Relaxed structures from a DFT study of interstitial H in amorphous InGaZnO4 (cooled at 3 K/ps)

They can include metastable forms and reference structures, such as a clean host or a free molecule. Learned potentials proposed many of the starting structures, and made any amorphous part.

A periodic cell (24 Ga, 1 H, 24 In, 96 O and 24 Zn atoms, charge -1), relaxed in r2SCAN:
169
Lattice="12.854 0 0 0 12.854 0 0 0 12.854" pbc="T T T"
O 0.233 7.826 0.071
O 12.133 2.232 0.528
In 5.941 11.684 0.475
O 1.724 0.069 0.681
O 5.132 2.723 0.662
O 10.629 9.877 0.726
In 11.81 11.566 0.678
Ga 11.921 4.107 0.798
Zn 1.466 6.142 0.763
O 7.999 11.086 0.784
Ga 1.777 8.867 0.947
O 10.19 7.063 1.017
Ga 11.575 8.346 1.05
O 10.095 12.715 1.074
In 5.465 5.854 1.171
O 7.367 6.626 1.183
O 0.45 10.162 1.224
In 3.649 0.974 1.332
Zn 10.059 1.84 1.359
O 2.373 2.715 1.4
O 3.401 5.281 1.609
O 7.888 2.679 1.66
Zn 8.622 4.533 1.702
In 7.091 8.69 1.707
O 2.971 10.156 1.71
O 0.206 5.124 1.767
O 10.476 3.766 1.903
In 0.704 1.553 1.963
O 4.966 7.839 2.011
O 5.506 0.343 2.097
O 1.829 7.479 2.246
O 5.885 10.397 2.361
Zn 9.054 10.995 2.439
O 12.547 12.559 2.447
In 6.018 2.607 2.671
Ga 4.335 9.478 2.675
In 1.459 11.332 2.664
O 5.947 4.763 2.885
Zn 2.884 3.914 2.984
Zn 3.486 6.778 2.958
O 11.839 8.211 2.979
O 8.695 8.999 2.976
O 2.416 0.281 3.116
In 10.021 6.939 3.18
O 10.411 1.346 3.371
O 4.109 2.477 3.546
O 8.62 5.434 3.466
In 0.374 6.377 3.545
Zn 6.126 12.088 3.57
O 0.164 2.59 3.664
O 8.01 12.166 3.778
In 11.189 3.588 3.915
O 10.528 11.009 3.919
Ga 11.389 12.7 3.869
Ga 6.914 5.721 4.124
O 11.43 5.614 4.173
Ga 3.571 0.945 4.383
O 1.865 4.817 4.427
O 3.742 9.431 4.417
Ga 11.568 9.457 4.428
O 0.515 10.367 4.374
In 8.721 1.421 4.542
O 6.833 2.068 4.508
O 6.73 7.556 4.489
O 4.045 6.403 4.7
O 4.627 12.352 4.822
Zn 8.316 8.577 4.864
O 10.183 7.946 5.127
Zn 1.369 2.981 5.159
O 1.191 7.431 5.176
Zn 1.921 9.173 5.159
Zn 8.878 11.37 5.3
O 12.281 0.167 5.441
O 10.046 2.987 5.558
In 4.97 8.07 5.602
Ga 2.487 6.187 5.727
O 2.644 1.586 5.813
O 6.625 4.963 5.788
O 9.339 0.174 6.075
Zn 6.464 3.055 6.078
Ga 4.022 11.21 6.124
Zn 11.588 1.747 6.26
O 11.626 9.911 6.294
O 8.545 9.827 6.421
In 0.244 11.409 6.419
O 5.324 9.993 6.525
O 0.093 3.087 6.553
O 2.277 10.653 6.562
Zn 10.423 6.852 6.721
O 3.398 7.465 7.016
O 1.615 5.523 7.286
Ga 3.632 1.521 7.367
O 5.273 2.293 7.364
Ga 6.925 5.786 7.376
O 6.282 7.587 7.359
O 7.925 2.822 7.486
O 11.281 5.325 7.511
Ga 10.195 9.794 7.453
In 9.699 3.942 7.64
Ga 0.056 4.532 7.611
O 3.93 12.493 7.613
Zn 8.96 0.974 7.679
O 8.685 5.908 7.819
In 6.916 9.62 7.8
O 10.709 1.979 7.964
O 10.217 8.142 8.241
Zn 1.694 7.205 8.442
O 2.641 2.548 8.488
O 10.031 11.262 8.513
O 6.898 11.597 8.46
O 0.325 11.718 8.492
Zn 2.687 4.401 8.75
O 5.776 5.249 8.722
In 4.625 7.064 8.661
H 11.142 1.628 8.793
In 2.252 10.989 8.905
Ga 5.208 12.022 8.935
In 6.551 2.297 9.035
O 1.845 8.939 9.186
O 0.617 4.178 9.386
Zn 8.596 7.212 9.408
O 8.285 0.976 9.481
O 3.028 6.059 9.569
O 7.651 9.016 9.64
O 4.23 10.632 9.608
Zn 8.422 11.777 9.611
O 5.308 0.758 9.817
O 9.753 3.669 9.887
Zn 11.235 7.873 9.895
O 0.144 6.928 10.004
In 11.534 11.609 9.961
In 1.37 2.082 10.086
O 11.097 0.908 10.217
O 2.432 0.034 10.294
Ga 9.571 1.903 10.462
O 4.831 8.062 10.476
O 11.814 9.593 10.594
Zn 6.253 5.136 10.686
O 6.72 3.298 10.797
Ga 0.385 5.302 10.829
O 9.935 6.722 10.848
Ga 3.986 0.871 11.034
O 7.286 6.71 10.985
In 0.835 8.764 11.025
Ga 6.6 8.524 11.128
O 3.233 2.519 11.206
Ga 10.054 4.89 11.202
O 9.456 11.572 11.23
Ga 3.912 9.622 11.251
Zn 3.433 6.602 11.412
O 2.163 10.468 11.392
Zn 12.364 1.431 11.615
O 12.666 12.209 11.738
O 11.796 4.695 11.879
Ga 1.717 12.16 11.898
O 1.857 5.236 11.963
O 4.822 5.384 12.084
O 5.544 9.895 12.134
O 7.018 0.289 12.261
O 9.202 1.77 12.251
O 2.794 8.24 12.267
Zn 9.201 9.996 12.314
O 7.963 8.601 12.514
O 4.177 12.635 12.491
In 7.066 2.353 12.584
O 8.839 4.879 12.582
Ga 8.637 6.783 12.583
Ga 8.765 12.657 12.627
In 3.421 3.844 12.75

A periodic cell (24 Ga, 1 H, 24 In, 96 O and 24 Zn atoms, charge -1), relaxed in HSE06:
169
Lattice="12.854 0 0 0 12.854 0 0 0 12.854" pbc="T T T"
O 0.227 7.845 0.08
O 12.152 2.239 0.526
In 5.948 11.688 0.461
O 1.731 0.08 0.67
O 5.13 2.721 0.665
O 10.649 9.877 0.71
In 11.812 11.565 0.681
Ga 11.927 4.103 0.797
Zn 1.464 6.146 0.761
O 8.001 11.114 0.786
O 10.174 7.078 1.037
Ga 1.768 8.87 0.952
O 10.112 12.72 1.048
Ga 11.566 8.342 1.057
In 5.457 5.851 1.177
O 7.343 6.634 1.175
O 0.459 10.182 1.224
In 3.656 0.974 1.325
Zn 10.08 1.832 1.347
O 2.387 2.708 1.404
O 7.867 2.69 1.64
O 3.407 5.279 1.612
Zn 8.629 4.522 1.701
In 7.08 8.674 1.714
O 2.957 10.144 1.733
O 0.201 5.13 1.76
O 10.486 3.753 1.903
In 0.716 1.556 1.954
O 4.963 7.833 2.015
O 5.504 0.341 2.088
O 1.824 7.474 2.244
O 5.877 10.389 2.329
O 12.556 12.569 2.442
Zn 9.02 10.999 2.459
In 6.023 2.612 2.668
Ga 4.335 9.473 2.669
In 1.459 11.342 2.657
O 5.949 4.766 2.883
Zn 2.914 3.911 2.985
Zn 3.482 6.778 2.964
O 11.832 8.216 2.984
O 8.662 9.021 2.978
O 2.424 0.278 3.103
In 10.039 6.923 3.189
O 10.4 1.329 3.367
O 4.126 2.465 3.544
O 8.616 5.451 3.452
In 0.386 6.362 3.543
Zn 6.114 12.079 3.554
O 0.159 2.58 3.656
O 7.994 12.164 3.796
In 11.193 3.578 3.908
O 10.532 11.018 3.914
Ga 11.399 12.703 3.863
O 11.445 5.599 4.144
Ga 6.915 5.718 4.125
Ga 3.573 0.937 4.374
O 1.87 4.814 4.421
O 3.753 9.4 4.409
Ga 11.572 9.471 4.413
O 0.52 10.378 4.367
In 8.73 1.414 4.543
O 6.867 2.103 4.495
O 6.72 7.546 4.502
O 4.035 6.402 4.711
O 4.614 12.337 4.815
Zn 8.311 8.567 4.858
O 10.168 7.925 5.12
Zn 1.925 9.18 5.137
Zn 1.365 2.98 5.157
O 1.198 7.428 5.158
Zn 8.882 11.377 5.309
O 12.267 0.153 5.45
O 10.062 2.978 5.548
In 4.962 8.062 5.607
Ga 2.481 6.19 5.728
O 2.672 1.601 5.806
O 6.638 4.966 5.793
O 9.318 0.182 6.08
Zn 6.479 3.056 6.085
Ga 4.025 11.219 6.141
Zn 11.595 1.753 6.268
O 11.622 9.911 6.277
O 8.545 9.825 6.423
In 0.24 11.402 6.416
O 5.311 9.985 6.533
O 0.111 3.079 6.567
O 2.275 10.668 6.559
Zn 10.407 6.848 6.733
O 3.401 7.456 7.025
O 1.607 5.525 7.281
Ga 3.646 1.531 7.365
O 5.291 2.294 7.379
Ga 6.922 5.795 7.376
O 6.273 7.59 7.355
Ga 10.199 9.788 7.446
O 7.931 2.837 7.508
O 11.276 5.304 7.491
Ga 0.055 4.527 7.611
O 3.949 12.507 7.604
Zn 8.966 1.01 7.675
In 9.698 3.945 7.662
O 8.678 5.905 7.828
In 6.914 9.617 7.788
O 10.713 1.993 7.973
O 10.231 8.144 8.237
O 2.66 2.546 8.498
Zn 1.702 7.204 8.457
O 10.043 11.246 8.515
O 6.883 11.57 8.48
O 0.323 11.704 8.482
Zn 2.674 4.408 8.74
O 5.781 5.277 8.729
In 4.627 7.07 8.663
H 11.132 1.63 8.801
In 2.233 10.976 8.905
Ga 5.197 12.015 8.939
In 6.554 2.28 9.048
O 1.832 8.943 9.196
O 0.622 4.189 9.383
Zn 8.59 7.21 9.418
O 8.286 0.979 9.478
O 3.036 6.061 9.565
O 7.628 8.992 9.621
O 4.199 10.638 9.602
Zn 8.429 11.781 9.6
O 5.304 0.748 9.821
O 9.759 3.672 9.902
Zn 11.242 7.877 9.897
O 0.151 6.93 10.024
In 11.534 11.606 9.96
In 1.388 2.078 10.086
O 11.089 0.902 10.209
O 2.434 0.022 10.301
Ga 9.57 1.904 10.464
O 4.825 8.066 10.472
O 11.834 9.598 10.576
Zn 6.247 5.133 10.692
O 6.72 3.29 10.797
Ga 0.394 5.299 10.832
O 9.934 6.728 10.845
Ga 3.982 0.861 11.037
O 7.281 6.713 11.006
In 0.834 8.768 11.032
Ga 6.593 8.528 11.125
O 3.24 2.509 11.22
Ga 10.059 4.903 11.21
Ga 3.903 9.623 11.246
O 9.444 11.566 11.228
Zn 3.435 6.6 11.412
O 2.158 10.464 11.409
Zn 12.367 1.428 11.602
O 12.656 12.203 11.74
O 11.8 4.701 11.881
Ga 1.702 12.157 11.895
O 1.862 5.231 11.967
O 4.818 5.379 12.099
O 5.537 9.909 12.111
O 9.195 1.77 12.246
O 7.022 0.292 12.262
O 2.782 8.239 12.267
Zn 9.189 10.007 12.344
O 7.944 8.611 12.522
O 4.191 12.643 12.499
In 7.052 2.342 12.581
O 8.854 4.9 12.589
Ga 8.617 6.789 12.588
Ga 8.771 12.663 12.617
In 3.425 3.838 12.755

A periodic cell (24 Ga, 24 In, 96 O and 24 Zn atoms), relaxed in r2SCAN:
168
Lattice="12.854 0 0 0 12.854 0 0 0 12.854" pbc="T T T"
O 0.191 7.811 0.097
In 6.04 11.9 0.296
O 12.482 2.353 0.524
O 10.383 0.213 0.71
O 5.508 3.321 0.654
O 10.538 9.847 0.746
Zn 1.456 6.111 0.839
O 8.129 11.426 0.758
In 11.758 11.483 0.835
O 1.651 12.737 0.779
Ga 11.965 4.099 0.85
Ga 1.729 8.848 1.002
O 10.126 7.032 1.054
Ga 11.519 8.316 1.068
In 5.528 5.573 1.181
O 7.373 6.512 1.231
In 3.541 0.765 1.33
O 0.377 10.089 1.325
O 2.504 2.596 1.391
Zn 9.871 1.857 1.606
O 8.036 2.644 1.649
O 3.386 5.215 1.705
O 2.93 10.162 1.727
Zn 8.663 4.606 1.763
O 10.506 3.733 1.929
O 0.211 5.107 1.873
In 6.984 8.519 1.851
O 5.495 0.4 1.982
O 4.936 7.842 2.021
In 0.738 1.551 2.087
O 1.839 7.458 2.268
O 5.892 10.421 2.262
Zn 8.869 10.897 2.502
O 12.507 12.556 2.538
In 6.045 2.593 2.596
Ga 4.336 9.516 2.659
In 1.423 11.312 2.7
O 5.957 4.731 3.03
Zn 3.539 6.767 2.952
O 11.805 8.198 3
O 8.622 8.981 3.028
Zn 2.943 3.905 3.131
O 2.371 0.282 3.168
In 10.016 6.949 3.235
O 10.329 1.248 3.416
O 8.639 5.434 3.549
Zn 6.072 12.067 3.469
O 4.162 2.466 3.579
In 0.369 6.361 3.599
O 0.11 2.543 3.81
O 7.939 12.133 3.81
O 10.475 10.972 3.935
In 11.174 3.613 3.95
Ga 11.34 12.659 3.957
O 11.413 5.625 4.23
Ga 6.924 5.72 4.204
Ga 3.57 0.964 4.402
O 3.734 9.464 4.421
O 0.492 10.354 4.406
O 6.793 2.094 4.477
O 6.701 7.569 4.496
Ga 11.535 9.439 4.472
In 8.652 1.411 4.581
O 1.815 4.683 4.577
O 3.96 6.383 4.729
O 4.597 12.325 4.74
Zn 8.29 8.559 4.951
Zn 1.911 9.123 5.139
O 1.171 7.398 5.2
O 10.184 7.975 5.174
Zn 8.811 11.34 5.334
Zn 1.24 2.889 5.372
O 12.206 0.181 5.524
O 10.03 2.961 5.541
In 4.912 8.025 5.64
O 2.604 1.536 5.83
Ga 2.422 6.111 5.811
O 6.593 4.999 5.858
Zn 6.337 3.09 6.042
O 9.326 0.148 6.071
Ga 4.024 11.172 6.058
O 11.645 9.922 6.344
Zn 11.366 1.662 6.428
In 0.253 11.426 6.395
O 8.533 9.819 6.496
O 5.315 9.967 6.508
O 2.255 10.603 6.562
Zn 10.503 6.832 6.748
O 3.334 7.401 7.043
O 0.149 2.684 7.053
O 1.462 5.467 7.322
Ga 3.614 1.488 7.374
O 5.184 2.371 7.381
O 7.803 2.855 7.43
O 11.312 5.21 7.384
Ga 6.88 5.815 7.448
O 6.202 7.596 7.414
Ga 10.205 9.767 7.496
O 3.949 12.469 7.515
Zn 8.767 1.034 7.58
In 9.605 3.984 7.59
Ga 0.046 4.401 7.771
O 8.657 5.956 7.838
In 6.856 9.606 7.851
O 10.433 2.042 8.059
O 10.25 8.107 8.27
Zn 1.577 6.992 8.529
O 10.108 11.272 8.519
O 6.851 11.595 8.501
O 0.462 12.017 8.476
O 2.524 2.28 8.579
In 4.496 7.008 8.709
O 5.721 5.283 8.77
In 2.193 10.778 8.796
Ga 5.154 12.071 8.91
In 6.512 2.301 9.05
In 0.633 1.557 9.094
O 1.785 8.782 9.172
O 8.33 0.994 9.447
Zn 2.757 3.991 9.495
Zn 8.564 7.215 9.453
O 4.142 10.682 9.537
Zn 8.452 11.838 9.531
O 0.525 3.894 9.563
O 5.112 0.829 9.744
O 2.952 5.917 9.66
O 7.648 9.026 9.682
O 9.835 3.857 9.789
Ga 9.947 1.986 9.922
Zn 11.214 7.806 9.948
In 11.542 11.58 10.016
O 11.681 1.066 10.136
O 0.084 6.794 10.06
O 4.771 8.144 10.476
O 11.868 9.557 10.504
O 1.961 0.561 10.566
O 6.806 3.448 10.68
Zn 6.12 5.215 10.72
Ga 3.708 1.169 10.882
Ga 0.333 5.173 10.91
O 3.547 2.973 11.005
O 9.864 6.748 10.957
In 0.827 8.712 11.045
O 7.235 6.764 11.059
Ga 10.003 4.883 11.248
Ga 6.546 8.581 11.158
Ga 3.872 9.741 11.206
O 2.084 10.62 11.167
O 9.499 11.602 11.168
Zn 3.338 6.686 11.449
O 9.569 1.849 11.796
O 12.5 12.132 11.852
Ga 1.524 12.221 11.899
O 11.72 4.713 11.971
O 1.8 5.218 12.049
O 5.522 10.113 12.016
Zn 11.601 1.238 12.115
O 4.734 5.551 12.105
O 7.152 0.603 12.229
O 2.716 8.389 12.238
O 4.171 0.062 12.324
Ga 8.891 0.035 12.42
Zn 9.061 10.103 12.383
In 7.39 2.695 12.459
O 8.735 4.791 12.591
Ga 8.561 6.804 12.591
O 7.831 8.67 12.644
In 3.441 3.875 12.816
